Relaxed surfaces of BaCaO2 (Pnma)

Miller indices refer to the conventional cell with roughly a = 6.3 Å, b = 3.8 Å, c = 12.3 Å. A slab's termination, or an adsorbate's site, needn't be the most stable one. Unless it was free, the lattice is the bulk crystal's, which may come from another functional.

A (102) slab (12 Ba, 12 Ca and 24 O atoms), relaxed in r2SCAN+rVV10:
48
Lattice="3.6945 0 0 0 17.357 0 0 0 27.7188" pbc="T T F"
Ba 2.771 0.852 8.02
O 0.924 2.681 8.113
Ba 2.771 4.893 8.277
O 0.924 15.999 8.523
Ca 2.771 14.575 8.71
O 2.771 7.552 8.84
Ca 2.771 10.019 8.972
O 2.771 12.278 8.983
Ca 0.924 7.449 10.035
O 0.924 5.03 10.074
O 0.924 9.811 10.306
Ca 0.924 2.745 10.419
O 2.771 1.422 10.575
Ba 0.924 12.503 10.791
O 2.771 14.625 10.975
Ba 0.924 16.544 11.168
Ba 2.771 5.306 12.239
O 0.924 7.207 12.389
Ba 2.771 9.354 12.517
O 0.924 3.065 12.787
Ca 2.771 1.714 13.019
O 2.771 12.02 13.11
O 2.771 16.791 13.23
Ca 2.771 14.428 13.294
Ca 0.924 11.879 14.425
O 0.924 9.516 14.489
O 0.924 14.287 14.609
Ca 0.924 7.236 14.7
O 2.771 5.885 14.932
Ba 0.924 16.953 15.202
O 2.771 1.743 15.33
Ba 0.924 3.644 15.48
Ba 2.771 9.763 16.551
O 0.924 11.682 16.744
Ba 2.771 13.804 16.928
O 0.924 7.528 17.144
Ca 2.771 6.205 17.3
O 2.771 16.496 17.413
O 2.771 3.92 17.644
Ca 2.771 1.501 17.683
O 0.924 14.029 18.736
Ca 0.924 16.288 18.747
O 0.924 1.398 18.879
Ca 0.924 11.732 19.009
O 2.771 10.308 19.195
Ba 0.924 4.057 19.442
O 2.771 6.269 19.605
Ba 0.924 8.098 19.699

A (103) slab (16 Ba, 16 Ca and 32 O atoms), relaxed in r2SCAN+rVV10:
64
Lattice="3.6945 0 0 0 22.2587 0 0 0 30.4496" pbc="T T F"
Ba 2.771 21.295 7.99
O 2.771 1.482 8.14
O 0.924 19.223 8.302
Ba 2.771 17.418 8.548
Ca 0.924 1.853 9.138
O 0.924 15.431 9.448
Ca 2.771 14.081 9.911
O 0.924 21.919 9.856
Ca 0.924 19.773 10.55
O 2.771 11.917 10.62
Ca 2.771 9.717 11.043
O 2.771 18.519 10.957
Ba 2.771 4.674 11.343
O 0.924 2.562 11.395
O 2.771 7.315 11.423
Ba 2.771 0.477 11.723
Ba 0.924 16.505 11.954
O 2.771 14.594 12.122
O 0.924 9.787 12.4
Ba 0.924 12.497 12.358
Ca 0.924 7.44 12.621
O 0.924 20.643 12.777
O 0.924 5.066 13.138
Ca 2.771 19.364 13.269
Ca 0.924 2.862 13.81
O 2.771 17.167 13.92
O 2.771 1.616 14.284
Ca 2.771 14.876 14.428
Ba 2.771 9.772 14.646
O 2.771 12.491 14.712
O 0.924 7.645 14.944
Ba 2.771 5.735 15.176
Ba 0.924 21.758 15.273
O 2.771 19.848 15.505
O 0.924 15.002 15.738
Ba 0.924 17.721 15.803
Ca 0.924 12.617 16.022
O 0.924 3.619 16.165
O 0.924 10.326 16.529
Ca 2.771 2.373 16.64
Ca 0.924 8.129 17.18
O 2.771 0.168 17.312
O 2.771 6.85 17.673
Ca 2.771 20.053 17.829
O 2.771 17.706 18.049
Ba 2.771 14.996 18.092
O 0.924 12.899 18.328
Ba 2.771 10.988 18.495
Ba 0.924 4.757 18.727
O 0.924 20.178 19.027
Ba 0.924 0.56 19.106
O 2.771 2.672 19.054
Ca 0.924 17.776 19.406
O 0.924 8.974 19.493
O 0.924 15.576 19.83
Ca 2.771 7.719 19.9
Ca 0.924 13.412 20.538
O 2.771 5.574 20.594
O 2.771 12.062 21.001
Ca 2.771 3.382 21.312
Ba 0.924 10.075 21.902
O 2.771 8.27 22.148
O 0.924 3.752 22.31
Ba 0.924 6.198 22.46

A (014) slab (20 Ba, 20 Ca and 40 O atoms), relaxed in r2SCAN+rVV10:
80
Lattice="6.2319 0 0 0 19.0871 0 0 0 28.9848" pbc="T T F"
Ca 5.547 18.548 7.977
O 4.99 16.596 8.493
O 0.885 0.251 9.24
O 4.073 0.395 9.232
Ca 3.866 7.342 9.2
Ba 5.547 2.753 9.291
Ba 2.626 17.264 9.37
O 4.511 5.277 9.539
Ca 5.502 15.354 10.213
Ca 2.449 1.435 10.438
O 1.425 3.463 10.448
O 2.271 8.168 10.428
O 5.254 8.423 10.394
Ba 3.811 10.783 10.414
Ba 0.552 6.123 10.644
O 4.792 13.253 10.735
Ca 3.506 4.489 11.387
O 0.967 16.338 11.443
Ba 5.662 18.685 11.376
O 4.042 16.474 11.523
O 4.387 2.391 11.637
Ca 0.672 9.442 11.584
O 1.682 11.484 11.61
Ba 2.598 14.132 11.815
O 1.761 0.517 12.478
Ca 5.848 12.526 12.542
Ba 3.686 7.778 12.627
O 5.196 5.525 12.74
O 2.067 5.535 12.825
O 4.941 10.453 12.802
Ba 0.489 3.268 12.933
Ca 2.551 17.516 12.89
Ca 3.598 1.527 13.651
O 1.328 8.656 13.678
Ba 5.698 15.842 13.742
O 4.162 13.657 13.921
O 1.059 13.665 13.969
Ca 0.488 6.579 14.144
Ba 2.62 11.354 14.096
O 4.45 18.508 14.055
Ca 5.744 9.648 14.841
Ba 3.612 4.873 14.889
O 1.782 16.805 14.93
O 5.173 2.561 15.016
O 2.07 2.57 15.064
Ba 0.534 0.384 15.243
O 4.904 7.57 15.307
Ca 2.634 14.7 15.334
Ba 5.743 12.958 16.052
Ca 3.681 17.798 16.095
O 1.291 5.773 16.183
O 1.036 10.701 16.244
O 4.165 10.692 16.16
Ca 0.383 3.701 16.443
Ba 2.546 8.449 16.358
O 4.47 15.71 16.506
Ba 3.634 2.095 17.17
O 1.845 13.836 17.348
O 4.55 4.743 17.375
Ca 5.56 6.785 17.401
O 2.19 18.84 17.461
O 5.264 18.976 17.541
Ca 2.726 11.738 17.597
Ba 0.57 16.629 17.608
O 1.439 2.973 18.25
Ba 5.68 10.104 18.34
O 4.807 12.763 18.537
Ca 3.783 14.791 18.547
Ba 2.421 5.444 18.571
O 0.978 7.803 18.59
O 3.961 8.059 18.557
Ca 0.73 0.872 18.772
O 1.721 10.95 19.446
Ba 3.606 18.05 19.614
Ba 0.685 13.474 19.694
O 5.347 15.976 19.744
Ca 2.366 8.885 19.785
O 2.158 15.832 19.753
O 1.242 18.718 20.492
Ca 0.685 16.766 21.008

A (011) slab (12 Ba, 12 Ca and 24 O atoms), relaxed in r2SCAN+rVV10:
48
Lattice="6.2319 0 0 0 12.6322 0 0 0 25.6334" pbc="T T F"
Ba 3.488 5.037 8.185
Ba 5.86 11.353 8.185
O 1.693 0.107 8.607
O 1.423 6.423 8.607
Ca 3.426 1.605 8.831
Ca 5.922 7.921 8.831
O 5.024 3.202 9.298
O 4.324 9.518 9.298
O 2.144 3.329 9.381
O 0.972 9.645 9.381
Ca 0.443 4.792 9.761
Ca 2.673 11.108 9.761
O 4.497 0.013 10.093
O 4.851 6.329 10.093
Ba 0.468 1.53 10.524
Ba 2.648 7.846 10.524
Ba 3.623 3.884 11.589
Ba 5.725 10.2 11.589
O 1.278 5.245 11.889
O 1.838 11.561 11.889
Ca 3.614 0.445 12.264
Ca 5.734 6.761 12.264
O 2.098 2.099 12.8
O 5.213 2.056 12.834
O 1.018 8.415 12.8
O 4.134 8.372 12.834
Ca 0.498 3.71 13.369
Ca 2.618 10.026 13.369
O 4.954 5.226 13.744
O 4.394 11.542 13.744
Ba 0.507 0.271 14.044
Ba 2.609 6.587 14.044
Ba 3.584 2.625 15.109
Ba 5.764 8.942 15.109
O 1.381 4.142 15.54
O 1.735 10.458 15.54
Ca 5.789 5.679 15.872
Ca 3.559 11.995 15.872
O 5.26 0.826 16.252
O 1.908 0.953 16.335
O 4.088 7.142 16.252
O 1.208 7.269 16.335
Ca 0.31 2.55 16.803
Ca 2.806 8.866 16.803
O 4.809 4.048 17.026
O 4.539 10.365 17.026
Ba 2.744 5.434 17.448
Ba 0.372 11.75 17.448

A (001) slab (4 Ba, 4 Ca and 8 O atoms), relaxed in r2SCAN+rVV10:
16
Lattice="3.6945 0 0 0 6.2319 0 0 0 27.4494" pbc="T T F"
O 2.771 4.864 8.339
Ca 0.924 5.634 9.028
Ba 2.771 2.692 9.418
O 0.924 1.06 10.636
O 0.924 4.086 10.761
Ba 2.771 5.701 11.966
Ca 0.924 2.563 12.448
O 2.771 1.749 13.511
O 0.924 4.483 13.939
Ca 2.771 3.668 15.001
Ba 0.924 0.531 15.483
O 2.771 2.146 16.688
O 2.771 5.172 16.814
Ba 0.924 3.54 18.031
Ca 2.771 0.598 18.421
O 0.924 1.368 19.111

A (102) slab (20 Ba, 20 Ca and 40 O atoms), relaxed in r2SCAN+rVV10 with the first 32 atoms held:
80
Lattice="3.6945 0 0 0 17.357 0 0 0 36.3931" pbc="T T F"
Ca 0.924 11.857 14.414
O 0.924 9.53 14.518
O 0.924 14.272 14.644
Ca 0.924 7.226 14.715
O 2.771 5.893 14.934
Ba 0.924 16.988 15.193
O 2.771 1.692 15.333
Ba 0.924 3.69 15.482
Ba 2.771 9.735 16.574
O 0.924 11.733 16.723
Ba 2.771 13.794 16.863
O 0.924 7.531 17.121
Ca 2.771 6.199 17.341
O 2.771 16.51 17.412
O 2.771 3.895 17.538
Ca 2.771 1.568 17.642
Ca 0.924 16.332 18.751
O 0.924 14.005 18.856
O 0.924 1.39 18.981
Ca 0.924 11.701 19.052
O 2.771 10.368 19.272
Ba 0.924 4.106 19.53
O 2.771 6.167 19.671
Ba 0.924 8.165 19.819
Ba 2.771 14.21 20.911
O 0.924 16.208 21.06
Ba 2.771 0.912 21.2
O 0.924 12.006 21.459
O 2.771 3.628 21.749
Ca 2.771 10.674 21.678
O 2.771 8.37 21.875
Ca 2.771 6.043 21.979
Ba 2.771 0.845 8.016
O 0.924 2.674 8.11
Ba 2.771 4.884 8.277
O 0.924 15.988 8.523
Ca 2.771 14.566 8.709
O 2.771 7.551 8.845
Ca 2.771 10.011 8.976
O 2.771 12.27 8.981
Ca 0.924 7.443 10.038
O 0.924 5.026 10.076
O 0.924 9.805 10.314
Ca 0.924 2.739 10.417
O 2.771 1.413 10.567
Ba 0.924 12.497 10.79
O 2.771 14.616 10.98
Ba 0.924 16.543 11.163
Ba 2.771 5.308 12.243
O 0.924 7.216 12.391
Ba 2.771 9.341 12.525
O 0.924 3.058 12.775
Ca 2.771 1.715 13.02
O 2.771 12.024 13.105
O 2.771 16.781 13.22
Ca 2.771 14.427 13.296
Ca 0.924 3.473 23.098
O 0.924 1.118 23.174
O 0.924 5.876 23.288
Ca 0.924 16.185 23.373
O 2.771 14.842 23.618
Ba 0.924 8.559 23.869
O 2.771 10.684 24.002
Ba 0.924 12.592 24.15
Ba 2.771 1.357 25.23
O 0.924 3.284 25.413
Ba 2.771 5.403 25.603
O 0.924 16.487 25.826
Ca 2.771 15.161 25.976
O 2.771 8.094 26.079
O 2.771 12.874 26.318
Ca 2.771 10.457 26.355
O 0.924 5.63 27.412
Ca 0.924 7.888 27.417
O 0.924 10.349 27.548
Ca 0.924 3.333 27.684
O 2.771 1.912 27.87
Ba 0.924 13.016 28.116
O 2.771 15.226 28.283
Ba 0.924 17.055 28.377

A (212) slab (20 Ba, 20 Ca and 40 O atoms), relaxed in r2SCAN+rVV10:
80
Lattice="9.6662 0 0 -4.0177 12.9852 0 0 0 27.5358" pbc="T T F"
Ca 0.096 0.438 8.086
Ba 4.079 10.102 8.133
O -3.322 11.292 8.199
O 1.444 11.108 8.623
O 7.855 0.843 8.872
Ca -2.161 9.368 8.912
Ba -0.629 12.423 8.906
O 5.64 8.277 9.16
Ca 6.816 6.346 9.826
O -0.993 7.544 9.825
O 1.075 1.07 9.894
Ba 5.19 2.988 9.906
Ca 2.63 12.479 10.091
O 7.418 4.157 10.228
Ba 1.121 9.195 10.265
O 2.954 4.213 10.404
Ca 8.708 2.143 10.57
Ba 0.694 5.424 10.631
O 3.663 10.465 10.555
O -1.276 10.645 10.571
O 4.689 0.43 10.954
Ba 5.977 11.761 11.147
Ca 4.602 8.445 11.168
O 2.644 7.312 11.447
Ba 2.434 2.106 11.863
O 5.915 6.606 11.888
O 7.86 0.48 12.014
Ca 3.926 5.423 12.014
O 0.117 3.341 12.296
O 4.981 3.329 12.419
Ba -1.694 8.475 12.43
Ca -0.219 11.739 12.381
Ca 5.934 1.295 12.907
Ba 7.38 4.545 12.876
O 0.751 9.706 12.852
O 5.508 9.681 12.91
O -2.17 12.425 13.34
O -0.184 6.419 13.381
Ca 1.737 7.633 13.442
Ba 3.169 10.859 13.367
Ca 1.087 4.478 14.093
Ba -0.345 1.252 14.169
O 3.008 5.693 14.155
O 0.976 12.672 14.196
O 6.982 2.431 14.626
Ca -3.11 10.817 14.629
O 2.073 2.405 14.684
Ba 5.111 7.566 14.659
Ba 4.519 3.636 15.106
O -2.156 8.783 15.117
Ca 3.044 0.372 15.155
O 2.707 8.771 15.239
Ca -1.102 6.688 15.522
O 4.631 11.631 15.521
O 6.575 5.505 15.648
Ba 0.39 10.005 15.673
O 0.18 4.799 16.088
Ba 6.514 0.35 16.389
Ca 7.889 3.666 16.367
O -1.865 11.681 16.582
Ba 2.131 6.687 16.905
O 4.1 1.466 16.965
O 8.828 1.646 16.981
Ca 3.783 9.968 16.966
O -0.13 7.899 17.132
Ba 1.703 2.917 17.271
O 5.072 7.955 17.308
Ca -3.824 12.617 17.445
Ba -2.366 9.123 17.629
O 1.749 11.042 17.642
O 3.818 4.567 17.711
Ca 5.675 5.766 17.71
O 6.85 3.835 18.376
Ca 4.986 2.743 18.624
Ba -0.565 12.673 18.63
O 4.636 11.268 18.663
O 1.38 1.003 18.912
O 6.147 0.819 19.337
Ba 8.412 2.009 19.403
Ca 2.728 11.673 19.45

A (214) slab (24 Ba, 24 Ca and 48 O atoms), relaxed in r2SCAN+rVV10:
96
Lattice="9.6662 0 0 1.6307 15.385 0 0 0 27.0284" pbc="T T F"
Ba 9.399 10.788 8.037
Ba 6.889 2.941 8.282
O 8.919 8.399 8.615
O 2.097 11.894 8.607
Ca 3.366 10.061 8.7
O 8.455 0.877 8.77
O 9.041 4.092 8.8
Ca 0.625 2.07 8.871
O 7.236 11.846 8.853
Ca 1.559 14.208 8.859
O 4.314 3.906 9.069
Ca 8.418 6.308 9.168
O 3.419 15.373 9.219
O 2.689 8.167 9.476
Ba 5.127 13.167 9.463
Ba 2.29 5.244 9.611
Ba 6.881 9.419 9.893
Ba 3.909 1.59 10.065
O 6.523 6.638 10.298
Ca 10.373 8.496 10.443
O 4.508 10.673 10.45
O 7.047 14.706 10.608
Ca 7.388 0.505 10.721
O 6.475 2.645 10.722
O 9.342 10.6 10.657
Ca 8.313 12.691 10.691
O 1.526 2.799 10.795
Ca 5.466 4.747 10.894
O 10.305 13.88 10.909
O 9.538 6.476 11.189
Ba 2.064 11.648 11.393
Ba 8.845 3.741 11.604
Ba 4.106 8.004 11.631
Ba 1.126 0.193 11.921
O 3.515 5.282 12.038
Ca 7.561 6.976 12.328
O 4.266 13.27 12.367
O 1.718 9.078 12.463
O 6.522 9.107 12.454
Ca 5.497 11.222 12.542
Ca 6.18 14.494 12.645
O 8.363 1.219 12.718
O 3.545 1.257 12.667
Ca 2.567 3.342 12.826
O 7.426 12.399 12.815
O 6.632 5.019 13.079
Ba 8.963 10.14 13.259
Ba 6.003 2.246 13.501
Ba 1.276 6.604 13.527
Ba 9.613 14.095 13.769
O 0.647 3.831 13.949
Ca 4.712 5.508 14.203
O 1.484 11.836 14.213
O 8.582 7.631 14.311
O 3.734 7.594 14.361
Ca 2.73 9.741 14.384
Ca 3.412 13.013 14.486
O 2.388 15.128 14.574
O 7.192 15.157 14.566
Ca 9.384 1.874 14.7
O 4.644 10.965 14.662
O 3.764 3.568 14.99
Ba 6.153 8.658 15.107
Ba 3.173 0.847 15.398
Ba 8.101 5.11 15.424
Ba 6.846 12.587 15.636
O 7.407 2.375 15.84
Ca 1.813 4.104 16.134
O 8.271 10.355 16.119
O 5.753 6.051 16.233
O 0.804 6.205 16.306
Ca 9.557 8.345 16.307
Ca 10.263 11.544 16.337
O 1.863 9.529 16.42
O 9.234 13.635 16.371
Ca 6.573 0.354 16.585
O 4.402 13.562 16.578
O 0.756 2.213 16.73
Ba 3.37 7.26 16.963
Ba 2.029 14.816 17.135
Ba 4.989 3.606 17.417
O 4.59 0.684 17.552
Ba 3.783 11.068 17.565
O 5.491 8.863 17.809
Ca 8.527 2.542 17.861
O 2.965 4.944 17.96
O 7.904 4.758 18.229
Ca 6.654 6.78 18.158
Ca 7.351 10.027 18.17
O 1.674 12.389 18.175
O 8.49 7.974 18.258
Ca 5.544 14.175 18.328
O 8.026 0.452 18.414
O 6.813 12.341 18.421
Ba 10.056 5.91 18.747
Ba 9.177 13.448 18.991

A (013) slab (16 Ba, 16 Ca and 32 O atoms), relaxed in r2SCAN+rVV10:
64
Lattice="6.2319 0 0 0 16.3942 0 0 0 26.292" pbc="T T F"
Ca 5.482 0.954 8.032
Ca 3.866 9.151 8.032
O 4.509 7.148 8.649
O 4.839 15.345 8.649
Ba 5.54 4.536 8.763
Ba 3.807 12.734 8.763
O 0.841 1.977 9.111
O 4.09 2.196 9.055
O 2.275 10.174 9.111
O 5.258 10.393 9.055
Ba 0.549 8.131 9.61
Ba 2.567 16.328 9.61
O 1.429 5.414 9.795
O 1.687 13.611 9.795
Ca 2.443 3.384 10.084
Ca 0.673 11.581 10.084
Ca 3.51 6.603 10.578
Ca 5.838 14.801 10.578
O 4.406 4.573 11.127
O 4.942 12.77 11.127
Ba 5.662 1.864 11.356
Ba 3.686 10.061 11.356
O 2.071 7.879 11.841
O 5.204 7.864 11.769
O 1.045 16.076 11.841
O 4.143 16.061 11.769
O 1.79 2.912 12.272
Ba 0.507 5.658 12.285
O 1.326 11.109 12.272
Ba 2.609 13.855 12.285
Ca 2.624 0.916 13.018
Ca 0.492 9.113 13.018
Ca 3.608 4.08 13.274
Ca 5.74 12.277 13.274
O 4.442 2.084 14.02
Ba 3.623 7.535 14.007
O 4.906 10.281 14.02
Ba 5.724 15.732 14.007
O 2.089 5.328 14.523
O 5.187 5.313 14.451
O 1.027 13.525 14.523
O 4.161 13.51 14.451
Ba 0.57 3.132 14.936
Ba 2.546 11.329 14.936
O 1.826 0.423 15.165
O 1.29 8.62 15.165
Ca 0.394 6.589 15.714
Ca 2.722 14.786 15.714
Ca 3.789 1.612 16.208
Ca 5.559 9.809 16.208
O 4.545 7.778 16.497
O 4.803 15.976 16.497
Ba 3.665 5.062 16.682
Ba 5.683 13.259 16.682
O 2.142 2.8 17.237
O 5.391 3.019 17.181
O 0.974 10.997 17.237
O 3.957 11.216 17.181
Ba 0.691 0.459 17.529
Ba 2.425 8.656 17.529
O 1.393 6.045 17.643
O 1.723 14.242 17.643
Ca 0.75 4.041 18.26
Ca 2.366 12.238 18.26

A (213) slab (20 Ba, 20 Ca and 40 O atoms), relaxed in r2SCAN+rVV10:
80
Lattice="9.6662 0 0 -1.1935 14.0351 0 0 0 27.0198" pbc="T T F"
O 7.181 1.924 8.219
Ba 4.061 10.625 8.555
Ca 6.726 0.007 9
Ba 5.268 3.245 9.013
O 6.236 11.824 8.968
O 1.406 11.677 9.238
O 5.594 8.709 9.322
Ca 7.456 9.849 9.254
Ca 6.771 6.728 9.687
Ba -0.697 12.881 9.718
Ca 8.534 2.632 9.757
O 7.393 4.569 9.838
O 8.631 7.93 9.869
O 4.791 0.61 10.011
O 2.743 4.395 9.97
Ba 0.623 5.708 10.378
Ba 1.091 9.512 10.552
O 7.957 0.594 10.874
Ca 2.593 12.793 10.872
O 3.631 10.704 11.006
Ba 2.604 2.193 11.128
O 8.36 10.844 11.099
Ca 4.554 8.589 11.327
O 2.605 7.418 11.405
O 0.105 3.295 11.625
Ca 3.89 5.42 11.624
O 4.907 3.264 11.812
O 5.856 6.651 11.772
Ba 5.946 11.846 11.795
Ca 5.948 1.197 11.937
O 0.634 13.423 11.954
Ba 7.327 4.461 12.454
Ba 7.956 8.397 12.541
O 3.826 13.371 12.952
Ba 9.353 0.991 13.102
Ca -0.264 11.626 13.067
O -0.186 6.206 13.198
O 0.689 9.531 13.225
O 5.507 9.574 13.196
Ca 1.737 7.414 13.449
Ca 1.087 4.196 13.57
O 6.984 2.036 13.824
O 2.135 2.079 13.795
O 3.011 5.403 13.821
Ba 3.138 10.619 13.917
Ca 1.894 14.019 13.953
O 7.471 12.274 14.067
Ba 4.535 3.213 14.478
Ba 5.164 7.149 14.566
Ca 6.542 10.413 15.083
O 0.997 12.222 15.065
O 6.634 4.959 15.248
O 7.583 8.345 15.208
Ba 5.351 13.799 15.225
Ca 8.601 6.189 15.396
O 2.719 8.315 15.395
O 0.219 4.192 15.615
Ca 7.936 3.02 15.693
O 4.131 0.766 15.921
Ba 0.22 9.416 15.891
O 8.86 0.906 16.014
O 4.533 11.015 16.146
Ca -0.962 12.851 16.148
Ba 1.733 2.097 16.468
Ba 2.201 5.902 16.642
O 0.081 7.215 17.05
O 7.7 11 17.009
O 3.859 3.68 17.151
O 5.098 7.04 17.182
Ca 5.719 4.882 17.333
Ca 3.957 8.978 17.263
Ba 2.328 12.763 17.302
O 6.897 2.901 17.698
Ca 5.034 1.761 17.765
O 0.225 13.968 17.782
Ba 7.222 8.365 18.007
Ca 5.764 11.602 18.02
O 5.06 13.821 18.051
Ba 8.429 0.984 18.465
O 5.309 9.685 18.801

A (111) slab (16 Ba, 16 Ca and 32 O atoms), relaxed in r2SCAN+rVV10:
64
Lattice="7.2447 0 0 1.8841 12.4909 0 0 0 27.9855" pbc="T T F"
O 6.785 9.666 7.997
Ca 5.808 11.605 8.049
Ba 1.85 11.272 8.1
Ca 8.214 7.884 8.676
Ba 4.641 8.121 8.921
O 2.636 6.42 9.24
O 4.036 11.981 9.21
O 7.286 12.48 9.337
O 6.602 3.493 9.368
O 6.639 6.764 9.68
O 2.172 9.495 9.715
Ca 0.976 4.844 9.93
Ba 4.521 4.443 9.973
O 2.351 2.947 10.458
Ca 3.68 1.091 10.603
Ba 7.305 1.595 10.603
Ba 7.19 10.315 11.143
Ca 3.633 10.727 11.098
O 4.854 8.815 11.377
Ca 6.311 6.992 11.866
Ba 2.609 7.363 11.928
O 4.975 2.401 11.966
O 5.256 11.997 12.25
O 7.972 5.32 12.253
O 1.978 11.358 12.546
O 4.64 5.631 12.647
Ba 2.693 3.528 12.987
O 7.575 8.507 13.021
Ca 6.324 3.933 13.07
O 0.43 2.081 13.465
Ca 1.734 0.2 13.713
Ba 5.433 0.616 13.779
Ba 5.289 9.449 14.206
Ca 1.743 9.865 14.272
O 3.047 7.985 14.521
Ca 4.397 6.132 14.915
O 3.147 1.558 14.964
Ba 8.028 6.537 14.998
O 6.081 4.434 15.339
O 3.383 11.198 15.439
O 2.749 4.745 15.732
O 7.35 10.559 15.736
O 5.746 7.665 16.02
Ba 0.868 2.703 16.057
Ca 4.41 3.074 16.12
O 5.867 1.25 16.608
Ba 5.415 12.241 16.842
Ca 8.972 11.829 16.888
Ba 3.416 8.47 17.382
Ca 7.041 8.974 17.383
O 1.125 7.118 17.528
Ba 6.2 5.622 18.012
Ca 2.501 5.221 18.055
O 1.304 0.57 18.27
O 4.082 3.301 18.305
O 4.119 6.572 18.617
O 5.319 10.076 18.649
O 0.84 3.645 18.745
O 8.57 10.575 18.776
Ba 6.08 1.944 19.064
Ca 2.507 2.181 19.31
Ca 6.798 10.951 19.937
Ba 3.511 11.284 19.885
O 3.936 0.399 19.988

A (213) slab (20 Ba, 20 Ca and 40 O atoms), relaxed in r2SCAN+rVV10:
80
Lattice="9.6662 0 0 -1.1935 14.0351 0 0 0 26.0772" pbc="T T F"
Ba 6.843 11.792 8.089
O -0.642 13.062 8.491
Ca 0.008 1.131 8.593
O 3.55 2.56 8.749
O 4.447 12.82 8.688
Ba 7.791 4.515 8.78
Ca 0.635 11.055 8.823
O 8.458 9.884 8.865
Ba 3.486 0.155 9.05
O 0.43 5.602 9.163
Ca -0.055 7.888 9.189
O 7.773 1.802 9.403
Ca 1.909 3.762 9.443
O 1.813 9.088 9.388
O 5.713 5.699 9.482
Ba 3.539 6.964 9.874
Ba 3.929 10.758 10.105
O 0.973 1.868 10.393
Ca 5.483 14.006 10.365
Ba 5.157 3.299 10.524
O 6.493 11.903 10.585
O 1.482 11.967 10.689
O 5.437 8.626 10.919
Ca 7.409 9.783 10.861
O 2.9 4.61 11.209
Ca 6.724 6.647 11.235
O 7.753 4.502 11.306
O 8.715 7.837 11.296
Ba -0.839 13.035 11.337
O 4.738 0.543 11.464
Ca 8.714 2.423 11.476
Ba 0.479 5.65 11.929
Ba 1.146 9.607 12.08
O 7.847 0.533 12.469
Ca 2.577 12.843 12.585
Ba 2.476 2.139 12.684
O 2.649 7.428 12.698
O 3.623 10.79 12.742
O 8.342 10.762 12.746
Ca 4.562 8.635 12.965
Ca 3.91 5.4 13.113
O 4.85 3.245 13.335
O 0.131 3.273 13.331
O 5.824 6.607 13.379
Ba 5.997 11.897 13.393
Ca 5.896 1.192 13.492
O 0.625 13.502 13.608
Ba 7.326 4.428 13.998
Ba 7.993 8.385 14.149
Ca -0.242 11.612 14.601
O 3.734 13.492 14.613
Ba 9.311 1 14.74
O -0.243 6.199 14.781
Ca 1.749 7.388 14.842
O 0.719 9.534 14.771
O 5.573 9.425 14.868
Ca 1.064 4.252 15.216
O 3.035 5.409 15.158
O 6.99 2.068 15.388
O 1.979 2.132 15.492
Ba 3.316 10.736 15.553
Ca 2.989 0.029 15.713
O 7.5 12.167 15.684
Ba 4.543 3.277 15.972
Ba 4.933 7.071 16.204
O 2.76 8.336 16.595
Ca 6.564 10.273 16.634
O 6.659 4.947 16.69
O 0.7 12.233 16.674
Ca 8.528 6.147 16.888
O 8.043 8.433 16.914
Ba 4.987 13.88 17.027
O 0.014 4.151 17.212
Ca 7.838 2.98 17.254
Ba 0.682 9.52 17.298
O 4.923 11.475 17.328
O 4.026 1.215 17.389
Ca 8.464 12.904 17.484
O 9.114 0.973 17.586
Ba 1.629 2.243 17.988

A (120) slab (24 Ba, 24 Ca and 48 O atoms), relaxed in r2SCAN+rVV10:
96
Lattice="12.0798 0 0 0 12.9998 0 0 0 26.748" pbc="T T F"
Ca 7.211 6.24 7.876
Ba 10.687 0.269 8.1
O 9.165 5.519 8.42
O 5.828 4.806 8.675
O 11.845 11.168 8.702
Ca 10.64 3.79 8.793
Ca 1.383 9.445 8.992
Ba 7.634 10.301 9.021
O 0.089 2.003 9.176
Ba 4.328 2.928 9.175
O 2.869 10.947 9.159
O 6.622 7.865 9.265
O 9.095 2.292 9.367
O 2.959 7.899 9.734
Ca 7.499 0.77 9.788
Ca 4.642 6.357 9.844
Ba 10.361 7.21 9.842
O 9.186 12.312 9.888
Ba 1.643 12.766 10.033
O 6.181 11.93 10.286
O 3.134 4.673 10.416
O 11.671 5.007 10.395
Ba 7.742 4.285 10.552
Ca 10.774 10.767 10.591
Ca 1.25 3.328 10.676
Ba 4.328 9.831 10.677
O 8.933 9.373 10.922
O 0.171 8.962 11.008
O 6.242 2.093 11.123
O 3.045 1.775 11.178
Ba 1.714 6.761 11.526
Ca 7.316 7.754 11.457
Ca 4.765 0.251 11.614
Ba 10.429 1.396 11.592
O 5.766 6.046 11.919
O 9.103 6.384 11.924
O 11.858 12.101 12.145
O 3.021 11.811 12.242
Ca 10.761 4.787 12.436
Ba 7.746 11.325 12.497
Ba 4.33 3.808 12.625
Ca 1.3 10.264 12.57
O 0.279 3.005 12.753
O 9.011 3.363 12.826
O 2.99 8.771 13.128
O 6.319 9.063 13.093
Ca 7.339 1.806 13.255
Ba 10.332 8.329 13.304
Ba 1.747 0.796 13.444
Ca 4.741 7.319 13.493
O 9.089 0.354 13.62
O 5.761 0.062 13.655
O 3.068 5.762 13.922
O 11.801 6.12 13.995
Ba 7.75 5.317 14.123
Ca 10.78 11.86 14.178
Ca 1.318 4.338 14.312
Ba 4.334 10.799 14.251
O 9.059 10.314 14.506
O 0.222 10.024 14.604
O 2.977 2.741 14.824
O 6.314 3.079 14.829
Ca 7.315 8.874 15.134
Ba 10.366 2.364 15.222
Ba 1.651 7.729 15.156
Ca 4.764 1.371 15.291
O 5.838 7.032 15.625
O 9.035 7.35 15.57
O 11.909 0.163 15.74
O 3.147 12.752 15.826
Ca 10.83 5.796 16.072
Ba 7.751 12.293 16.071
Ba 4.338 4.839 16.196
Ca 1.306 11.358 16.157
O 8.946 4.451 16.332
O 0.408 4.118 16.353
O 5.899 10.195 16.462
Ba 10.436 9.359 16.715
Ba 1.719 1.914 16.906
Ca 7.438 2.768 16.904
O 2.894 9.812 16.86
O 9.121 1.226 17.014
Ca 4.581 8.355 16.96
O 2.985 6.833 17.381
O 5.457 1.26 17.483
Ba 7.752 6.197 17.573
O 11.991 7.122 17.572
O 9.211 11.178 17.589
Ba 4.446 11.823 17.727
Ca 10.697 12.68 17.756
Ca 1.44 5.335 17.955
O 0.235 10.957 18.046
O 6.252 4.319 18.073
O 2.915 3.606 18.328
Ba 1.393 8.856 18.648
Ca 4.869 2.884 18.872
